Relaxed surfaces of Sc5O6 (C2/m)

Miller indices refer to the conventional cell with roughly a = 5.4 Å, b = 9.4 Å, c = 5.4 Å, beta = 109.3°. A slab's termination, or an adsorbate's site, needn't be the most stable one. Unless it was free, the lattice is the bulk crystal's, which may come from another functional.

A (131) slab (24 O and 20 Sc atoms), relaxed in RPBE:
44
Lattice="7.0478 0 0 2.7812 8.4681 0 0 0 21.7941" pbc="T T F"
O 4.918 0.714 7.329
O 0.714 2.134 7.527
O 3.515 3.407 7.613
Sc 1.518 4.309 7.567
O 6.52 4.875 7.586
O 8.956 6.421 7.563
O 4.913 7.903 7.551
Sc 9.795 8.437 7.645
Sc 2.867 1.395 7.676
Sc 5.621 2.861 7.655
Sc 6.911 7.036 7.651
O 1.425 4.236 9.627
O 5.639 2.863 9.731
O 7.027 7.017 9.732
O 2.825 8.452 9.727
O 2.753 1.451 9.753
Sc 7.697 2.107 9.818
Sc 3.556 3.565 9.829
Sc 6.293 4.959 9.848
O 4.19 5.63 9.832
Sc 2.116 6.376 9.818
Sc 4.911 7.695 9.767
Sc 2.813 8.457 11.946
Sc 2.769 1.384 11.965
Sc 5.676 2.842 11.976
O 3.571 3.497 12.041
Sc 4.195 5.722 12.027
Sc 6.99 7.041 11.976
O 4.915 7.787 11.962
O 0.686 2.086 12.063
O 6.281 4.965 12.067
O 9.127 6.399 12.062
O 4.9 0.713 12.167
Sc 0.703 2.087 14.139
Sc 3.458 3.554 14.118
Sc 6.359 4.98 14.149
Sc 2.195 6.381 14.143
O 6.853 0.073 14.208
Sc 4.806 0.64 14.227
O 2.81 1.542 14.181
O 4.193 5.514 14.243
O 7.198 6.995 14.231
O 5.611 2.815 14.267
O 1.407 4.234 14.465

A (131) slab with H added as an adsorbate (1 H, 24 O and 20 Sc atoms), relaxed in RPBE with the first 22 atoms held:
45
Lattice="7.0478 0 0 2.7812 8.4681 0 0 0 21.7941" pbc="T T F"
O 4.918 0.714 6.079
O 0.714 2.134 6.277
Sc 1.518 4.309 6.317
O 6.52 4.875 6.336
O 8.956 6.421 6.313
O 4.913 7.903 6.301
Sc 2.867 1.395 6.426
Sc 5.621 2.861 6.405
O 3.515 3.407 6.363
Sc 6.911 7.036 6.401
Sc 9.795 8.437 6.395
O 1.425 4.236 8.377
O 2.753 1.451 8.503
O 5.639 2.863 8.481
O 7.027 7.017 8.482
Sc 4.911 7.695 8.517
O 2.825 8.452 8.477
Sc 7.697 2.107 8.568
Sc 3.556 3.565 8.579
Sc 6.293 4.959 8.598
O 4.19 5.63 8.582
Sc 2.116 6.376 8.568
Sc 2.806 1.366 10.721
Sc 5.663 2.81 10.715
Sc 6.999 7.07 10.725
O 4.91 7.791 10.711
Sc 2.779 8.463 10.699
O 0.687 2.072 10.83
O 3.571 3.495 10.799
O 6.285 4.961 10.832
Sc 4.203 5.72 10.772
O 9.133 6.398 10.818
O 4.895 0.718 10.91
O 6.846 0.064 12.917
O 2.796 1.553 12.894
Sc 0.677 2.047 12.903
O 5.641 2.862 12.945
Sc 3.453 3.54 12.872
Sc 6.372 4.972 12.893
Sc 2.212 6.396 12.897
O 4.194 5.493 12.983
O 7.207 6.961 12.969
Sc 4.767 0.583 13.226
O 1.408 4.216 13.209
H 4.893 0.924 15.089

A (131) slab with H added as an adsorbate (1 H, 24 O and 20 Sc atoms), relaxed in RPBE with the first 22 atoms held:
45
Lattice="7.0478 0 0 2.7812 8.4681 0 0 0 21.7941" pbc="T T F"
O 4.918 0.714 6.079
O 0.714 2.134 6.277
Sc 1.518 4.309 6.317
O 6.52 4.875 6.336
O 8.956 6.421 6.313
O 4.913 7.903 6.301
Sc 2.867 1.395 6.426
Sc 5.621 2.861 6.405
O 3.515 3.407 6.363
Sc 6.911 7.036 6.401
Sc 9.795 8.437 6.395
O 1.425 4.236 8.377
O 2.753 1.451 8.503
O 5.639 2.863 8.481
O 7.027 7.017 8.482
Sc 4.911 7.695 8.517
O 2.825 8.452 8.477
Sc 7.697 2.107 8.568
Sc 3.556 3.565 8.579
Sc 6.293 4.959 8.598
O 4.19 5.63 8.582
Sc 2.116 6.376 8.568
Sc 2.799 1.38 10.703
Sc 5.679 2.837 10.701
Sc 6.995 7.06 10.741
O 4.907 7.776 10.703
Sc 2.796 8.452 10.707
O 0.693 2.076 10.808
O 3.607 3.477 10.83
O 6.293 4.966 10.829
Sc 4.192 5.681 10.791
O 9.133 6.39 10.834
O 4.908 0.719 10.966
O 2.749 1.505 12.776
Sc 0.71 2.083 12.868
O 5.739 2.873 12.871
Sc 6.388 4.988 12.896
Sc 2.211 6.355 12.91
O 6.842 0.082 12.98
O 4.206 5.445 12.997
O 7.214 6.988 13.01
Sc 4.787 0.671 13.128
Sc 3.539 3.438 13.093
O 1.437 4.211 13.261
H 4.227 2.057 14.657

A (12-1) slab (42 O and 35 Sc atoms), relaxed in r2SCAN:
77
Lattice="6.217 0 0 -0.0622 12.8085 0 0 0 25.6578" pbc="T T F"
Sc 6.177 2.385 7.573
O 1.471 8.477 7.726
O 4.584 8.554 7.847
Sc 3.153 0.494 7.946
Sc 4.223 4.588 7.886
O 3.062 11.344 8.167
O 6.128 11.252 8.296
Sc 3.041 7.426 8.363
Sc 6.124 7.512 8.501
O 1.414 1.225 8.614
O 4.859 1.182 8.673
Sc 1.514 10.176 8.794
Sc 4.558 10.197 8.97
O 6.134 3.665 9.186
O 3.103 3.72 9.291
O 4.633 6.19 9.442
Sc -0.014 12.729 9.597
O 1.493 6.441 9.673
O 0.05 9.071 10.087
O 2.927 9.165 10.097
Sc 1.55 2.65 10.221
Sc 4.626 2.608 10.28
Sc 6.163 5.241 10.652
Sc 3.075 5.355 10.656
O 1.41 11.618 10.773
O 4.684 11.598 10.754
O 0.014 1.392 11.178
Sc 1.504 7.917 11.197
O 3.064 1.491 11.278
O 1.581 4.207 11.722
O 4.572 4.196 11.725
Sc 3.039 10.535 11.759
Sc 6.155 10.469 11.812
Sc 1.543 0.357 12.341
Sc 4.642 0.419 12.278
O 0.025 6.746 12.314
O 2.996 6.764 12.335
Sc 3.077 3.005 12.829
O 1.524 9.364 12.774
O 4.569 9.455 12.884
Sc 4.611 5.653 13.317
O 3.096 12.054 13.323
O 6.068 12.072 13.344
Sc 1.513 5.591 13.379
Sc 6.155 8.349 13.845
O 1.583 1.814 13.933
O 4.574 1.803 13.936
Sc 3.053 8.284 13.899
O 3.091 4.519 14.38
O 6.141 4.617 14.479
Sc 4.589 10.902 14.461
O 1.409 7.22 14.904
O 4.683 7.2 14.885
Sc 3.08 0.654 15.002
Sc 6.209 0.769 15.006
Sc 1.529 3.402 15.378
Sc 4.605 3.36 15.436
O 3.166 9.654 15.56
O 6.042 9.747 15.571
O 4.599 12.377 15.985
Sc 6.106 6.089 16.061
O 1.46 12.628 16.216
O 3.052 2.29 16.367
O 0.021 2.345 16.471
Sc 1.535 8.621 16.688
Sc 4.579 8.643 16.864
O 1.296 4.827 16.984
O 4.741 4.785 17.044
Sc -0.032 11.306 17.157
Sc 3.052 11.392 17.295
O -0.035 7.566 17.362
O 3.03 7.474 17.491
Sc 3.002 5.516 17.712
Sc 1.932 1.421 17.771
O 1.508 10.264 17.811
O 4.621 10.342 17.932
Sc 6.194 3.625 18.084

A (31-2) slab (42 O and 35 Sc atoms), relaxed in r2SCAN:
77
Lattice="6.941 0 0 2.1105 11.0126 0 0 0 26.2628" pbc="T T F"
O 4.676 4.623 7.551
Sc 4.769 6.63 7.7
O 4.639 8.746 7.789
O 2.617 2.104 8.049
Sc 4.83 10.912 7.954
Sc 2.74 4.241 8.093
O 2.888 6.545 8.306
O 2.753 10.865 8.448
Sc 2.684 8.714 8.527
Sc 0.697 1.968 8.822
O 7.675 4.093 8.859
Sc 7.719 10.899 9.204
O 7.712 8.785 9.279
O 5.578 2.052 9.399
Sc 5.605 4.221 9.374
O 5.472 6.436 9.627
Sc 5.647 8.666 9.687
O 5.611 10.823 9.914
Sc 3.491 1.971 10.048
O 3.437 4.182 10.036
Sc 3.405 6.326 10.424
O 3.467 8.478 10.475
O 1.373 2.028 10.789
Sc 1.425 4.205 10.912
O 1.37 6.356 11.097
Sc 8.311 8.527 11.276
O 8.218 10.742 11.385
Sc 6.189 1.924 11.47
O 6.308 4.103 11.522
Sc 6.239 6.3 11.724
O 6.211 8.477 11.786
Sc 6.181 10.638 12.002
O 4.137 1.788 12.159
O 4.165 6.342 12.454
Sc 4.218 8.501 12.576
Sc 2.059 1.819 12.834
O 4.153 10.663 12.782
O 1.959 4.009 12.999
Sc 2.063 6.217 13.131
O 2.166 8.425 13.264
Sc 2.066 10.615 13.429
O 6.914 1.771 13.481
Sc 6.849 3.933 13.686
O 6.902 6.092 13.809
O 6.93 10.646 14.104
Sc 4.885 1.796 14.261
O 4.856 3.957 14.477
Sc 4.828 6.134 14.539
O 4.758 8.331 14.741
Sc 4.877 10.51 14.793
O 2.849 1.692 14.878
Sc 2.755 3.906 14.987
O 2.755 6.078 15.165
Sc 2.701 8.229 15.351
O 2.753 10.406 15.473
O 7.599 3.956 15.788
Sc 7.662 6.108 15.839
O 7.629 8.252 16.227
Sc 7.576 10.463 16.215
O 5.455 1.611 16.349
Sc 5.42 3.768 16.576
O 5.595 5.998 16.636
Sc 5.461 8.213 16.889
O 5.489 10.382 16.864
O 3.355 3.649 16.984
Sc 3.347 1.535 17.059
O 3.392 8.341 17.404
Sc 3.429 10.466 17.441
Sc 1.442 3.72 17.735
O 1.372 1.569 17.815
O 1.238 5.889 17.957
Sc 8.326 8.193 18.17
O 8.449 10.33 18.214
Sc 6.237 1.522 18.309
O 6.427 3.688 18.474
Sc 6.298 5.804 18.563
O 6.391 7.811 18.712

A (13-2) slab (36 O and 30 Sc atoms), relaxed in r2SCAN:
66
Lattice="6.941 0 0 2.0628 9.11 0 0 0 26.975" pbc="T T F"
Sc 2.101 1.16 7.839
O 1.233 2.916 8.036
Sc 6.807 6.512 8.141
O 2.689 8.998 8.078
O 1.799 6.002 8.249
Sc 6.158 3.388 8.282
Sc 5.604 0.412 8.364
O 3.559 0.794 9.131
O 4.172 3.831 9.141
O 4.908 6.889 9.1
Sc 2.06 4.304 9.292
Sc 2.783 7.375 9.316
O 6.882 4.598 9.909
O 7.626 8.008 9.883
O 6.106 1.791 10.028
Sc 4.953 5.288 10.415
Sc 4.121 2.261 10.532
Sc 5.571 8.286 10.464
O 2.916 5.733 10.906
O 2.077 2.816 10.97
O 3.464 8.686 11.011
Sc 6.265 0.169 11.475
Sc 6.947 3.164 11.477
O 4.168 0.578 11.928
O 4.861 3.767 11.924
O 5.466 6.727 11.999
Sc 2.134 1.151 12.454
Sc 2.742 4.164 12.489
Sc 3.411 7.175 12.531
O 7.023 1.566 12.973
O 7.622 4.579 13.041
O 8.314 7.719 13.024
Sc 5.55 5.109 13.487
Sc 6.233 8.157 13.488
O 4.161 8.688 13.934
O 2.697 2.59 14.002
O 3.469 5.547 13.951
Sc 1.43 6.092 14.444
Sc 7.585 3.005 14.521
Sc 2.1 9.103 14.486
O 5.552 3.578 15.047
O 6.317 6.539 14.976
O 4.859 0.39 15.051
Sc 2.773 0.992 15.498
Sc 3.455 3.988 15.5
O 0.701 1.341 16.005
O 1.378 4.58 15.964
O 1.925 7.533 16.069
Sc 5.599 1.895 16.443
Sc 6.211 4.98 16.511
Sc 6.829 7.978 16.56
O 3.614 2.365 16.947
O 4.157 5.258 17.092
O 4.901 8.668 17.066
Sc 2.059 5.891 17.659
Sc 2.782 8.962 17.683
O 5.548 0.326 17.834
O 6.161 3.363 17.844
O 6.874 6.377 17.875
Sc 4.116 3.745 18.611
Sc 3.562 0.768 18.693
O 3.042 7.264 18.726
Sc 4.976 6.755 18.834
O 1.546 1.24 18.939
O 2.153 4.268 18.897
Sc 7.619 2.997 19.136

A (310) slab (42 O and 35 Sc atoms), relaxed in r2SCAN with the first 29 atoms held:
77
Lattice="5.3586 0 0 0.8941 14.227 0 0 0 26.4016" pbc="T T F"
Sc 1.785 5.665 11.066
O 0.867 13.535 11.258
Sc 4.464 7.271 11.358
O 2.717 0.902 11.55
O 5.318 2.324 11.695
Sc 4.464 10.181 11.887
O 2.704 3.917 11.988
Sc 1.785 11.787 12.179
O 5.318 5.512 12.275
Sc 4.464 13.317 12.457
O 2.717 6.894 12.64
Sc 0.891 0.619 12.736
O 5.331 8.489 12.927
Sc 3.57 2.225 13.027
O 2.717 10.083 13.22
O 5.318 11.505 13.365
Sc 3.57 5.136 13.557
O 2.704 13.099 13.657
Sc 0.891 6.741 13.848
O 4.423 0.466 13.944
Sc 3.57 8.271 14.127
O 1.823 1.848 14.309
Sc 0.891 9.801 14.405
O 4.437 3.443 14.596
Sc 3.57 11.406 14.697
O 1.823 5.037 14.889
O 4.423 6.459 15.034
Sc 2.676 0.09 15.226
O 1.81 8.053 15.326
Sc 0.208 0.012 7.538
Sc 2.814 1.452 7.789
Sc 5.343 3.045 7.904
O 4.399 7.729 7.857
O 1.794 9.362 8.209
O 4.379 10.957 8.416
O 1.578 12.509 8.45
Sc 5.226 6.051 8.509
O 4.66 14.114 8.672
Sc 5.291 9.249 8.847
Sc 2.674 7.73 8.854
O 0.925 1.396 9.006
Sc 2.556 10.939 9.188
O 3.613 2.743 9.322
O 0.826 4.336 9.607
Sc 5.251 12.337 9.578
O 3.604 5.943 9.908
O 0.844 7.265 9.987
Sc 4.508 1.042 10.24
O 3.719 8.928 10.3
Sc 1.786 2.618 10.492
O 0.82 10.661 10.584
Sc 4.461 4.118 10.769
O 3.57 11.925 10.972
Sc 5.366 1.717 15.539
O 4.432 9.687 15.604
Sc 2.659 3.206 15.756
O 1.832 10.944 15.991
Sc 5.348 4.721 16.097
O 4.322 12.656 16.299
Sc 2.737 6.353 16.352
O 0.943 0.091 16.591
O 3.529 1.425 16.671
O 0.982 3.062 17.023
Sc 2.701 9.281 17.076
O 3.501 4.576 17.182
Sc 5.389 10.79 17.304
O 0.991 5.909 17.513
O 3.586 7.571 17.74
Sc 2.707 12.406 17.738
Sc 5.351 13.923 17.762
O 0.909 9.103 18.018
Sc 1.891 1.351 18.108
O 3.598 10.673 18.168
Sc 5.403 7.401 18.413
O 0.856 12.267 18.38
Sc 2.02 4.36 18.531
O 3.62 13.894 18.746

A (110) slab (18 O and 15 Sc atoms), relaxed in r2SCAN:
33
Lattice="5.3586 0 0 0.8941 5.3147 0 0 0 27.5242" pbc="T T F"
Sc 0.987 2.508 7.628
O 5.329 4.245 7.591
O 1.717 0.603 8.352
Sc 3.533 3.958 8.387
O 4.46 1.982 9.078
Sc 6.198 5.268 9.127
O 1.702 3.257 9.532
Sc 2.664 1.368 10.062
O 4.529 4.747 10.347
Sc 5.342 2.785 10.808
O 0.837 0.846 11.124
O 3.597 2.03 11.915
Sc 4.468 0.076 12.248
O 0.864 3.459 12.672
Sc 1.786 1.521 13.037
O 3.61 4.881 13.47
Sc 4.464 2.878 13.762
O 5.319 0.875 14.054
Sc 1.784 4.234 14.487
O 2.706 2.296 14.852
Sc 3.567 0.365 15.276
O 5.332 3.726 15.609
O 2.734 4.909 16.4
Sc 3.587 2.97 16.716
O 4.4 1.009 17.177
Sc 0.906 4.387 17.462
O 1.868 2.499 17.992
Sc 2.731 0.487 18.397
O 4.469 3.774 18.447
Sc 5.396 1.798 19.137
O 1.853 5.152 19.172
O 3.599 1.51 19.933
Sc 2.583 3.248 19.896

A (010) slab (36 O and 30 Sc atoms), relaxed in r2SCAN:
66
Lattice="6.217 0 0 -0.0622 8.7736 0 0 0 28.8976" pbc="T T F"
O 3.059 2.393 7.592
Sc 3.077 4.386 7.575
O 3.098 6.379 7.591
Sc 4.623 1.983 8.785
Sc 1.533 6.793 8.78
Sc 1.523 2.08 8.877
Sc 4.633 6.694 8.875
O 1.632 4.343 9.051
O 4.522 4.427 9.052
O 1.572 0.038 9.232
O 4.586 8.735 9.232
O 6.107 2.185 10.422
O 0.05 6.589 10.416
O 3.217 2.189 10.495
Sc 6.184 4.384 10.456
O 2.936 6.582 10.489
Sc 0.001 0.003 10.645
Sc 3.078 4.384 10.625
Sc 3.111 0.001 10.678
O 4.654 0.057 12.15
Sc 4.668 2.202 12.12
O 4.671 4.329 12.071
O 1.478 4.442 12.071
Sc 1.487 6.571 12.107
O 1.507 8.717 12.151
Sc 0.004 0.01 13.624
Sc 3.074 4.376 13.576
Sc 6.182 4.38 13.647
Sc 3.113 0.007 13.711
O 6.143 2.196 13.749
O 0.012 6.581 13.716
O 2.987 6.575 13.717
O 3.167 2.195 13.752
O 1.582 4.384 15.148
O 4.557 4.385 15.146
O 4.738 0.006 15.18
Sc 4.611 6.573 15.187
O 1.434 8.773 15.182
Sc 1.543 2.201 15.25
Sc 4.651 2.205 15.322
Sc 1.503 6.57 15.274
O 3.07 6.523 16.748
O 6.155 6.637 16.747
Sc 0.021 0.009 16.79
O 0.029 2.138 16.827
O 3.053 2.251 16.827
Sc 3.057 4.379 16.777
Sc 4.613 6.579 18.22
Sc 4.647 2.196 18.272
Sc 1.507 6.578 18.253
Sc 1.54 2.196 18.441
O 4.507 4.391 18.403
O 4.726 8.772 18.408
O 1.617 4.395 18.475
O 1.395 8.765 18.482
O 6.152 6.542 19.666
O 3.077 6.619 19.666
O 3.202 2.153 19.846
O 6.092 2.237 19.846
Sc -0.016 4.5 20.02
Sc 3.029 8.66 20.023
Sc 3.102 4.597 20.112
Sc 6.129 8.561 20.118
O 4.626 0.202 21.306
Sc 4.648 2.195 21.323
O 4.666 4.187 21.306

A (221) slab (36 O and 30 Sc atoms), relaxed in r2SCAN:
66
Lattice="5.3894 0 0 0.9115 12.7372 0 0 0 25.5393" pbc="T T F"
Sc 1.852 9.448 7.491
O 1.181 1.607 7.581
O 1.976 4.716 7.898
Sc 2.947 12.571 7.936
O 2.836 7.765 8.081
Sc 2.647 2.884 8.196
O 3.356 10.568 8.4
Sc 3.542 5.79 8.498
O 3.562 1.001 8.659
Sc 4.545 8.813 8.677
O 4.512 3.808 8.769
Sc 5.364 1.823 9.211
O 5.328 6.768 9.265
O 0.949 9.68 9.54
Sc 0.822 4.823 9.612
O 1.946 12.702 9.845
Sc 1.77 7.779 10.014
O 1.691 2.83 10.069
O 2.664 5.87 10.378
Sc 2.675 10.696 10.361
Sc 2.788 0.948 10.662
O 3.659 8.784 10.667
Sc 4.44 6.826 11.249
O 4.463 11.737 11.175
O 4.566 1.899 11.353
Sc 5.396 9.789 11.548
O 5.468 4.924 11.687
Sc 5.383 0.002 11.874
O 0.837 7.803 11.965
Sc 0.881 2.95 12.143
O 1.778 10.83 12.296
Sc 1.865 5.915 12.403
O 1.823 1.015 12.56
O 2.677 3.933 12.979
Sc 3.547 11.77 13.136
O 3.634 6.855 13.243
Sc 3.619 1.998 13.396
O 4.575 9.883 13.575
Sc 4.506 4.947 13.665
O 4.422 0.025 13.853
Sc 5.406 7.897 13.991
O 5.323 3.05 14.186
Sc 0.972 10.86 14.29
O 0.948 5.949 14.364
Sc 1.712 4.001 14.877
O 1.753 8.902 14.873
Sc 2.737 6.99 15.179
O 2.748 11.816 15.161
O 2.81 2.118 15.47
Sc 3.642 9.907 15.525
O 3.466 4.984 15.695
Sc 3.679 0.126 15.927
O 4.463 8.006 15.999
Sc 4.526 3.125 16.328
O 5.473 10.917 16.274
O 5.378 1.14 16.771
O 0.938 3.948 16.88
Sc 0.867 8.873 16.862
Sc 1.87 11.896 17.042
O 2.055 7.118 17.139
Sc 1.853 2.065 17.343
O 2.576 9.921 17.459
O 2.524 0.232 17.642
Sc 2.465 5.115 17.603
O 3.319 3.341 17.958
Sc 3.56 8.238 18.048
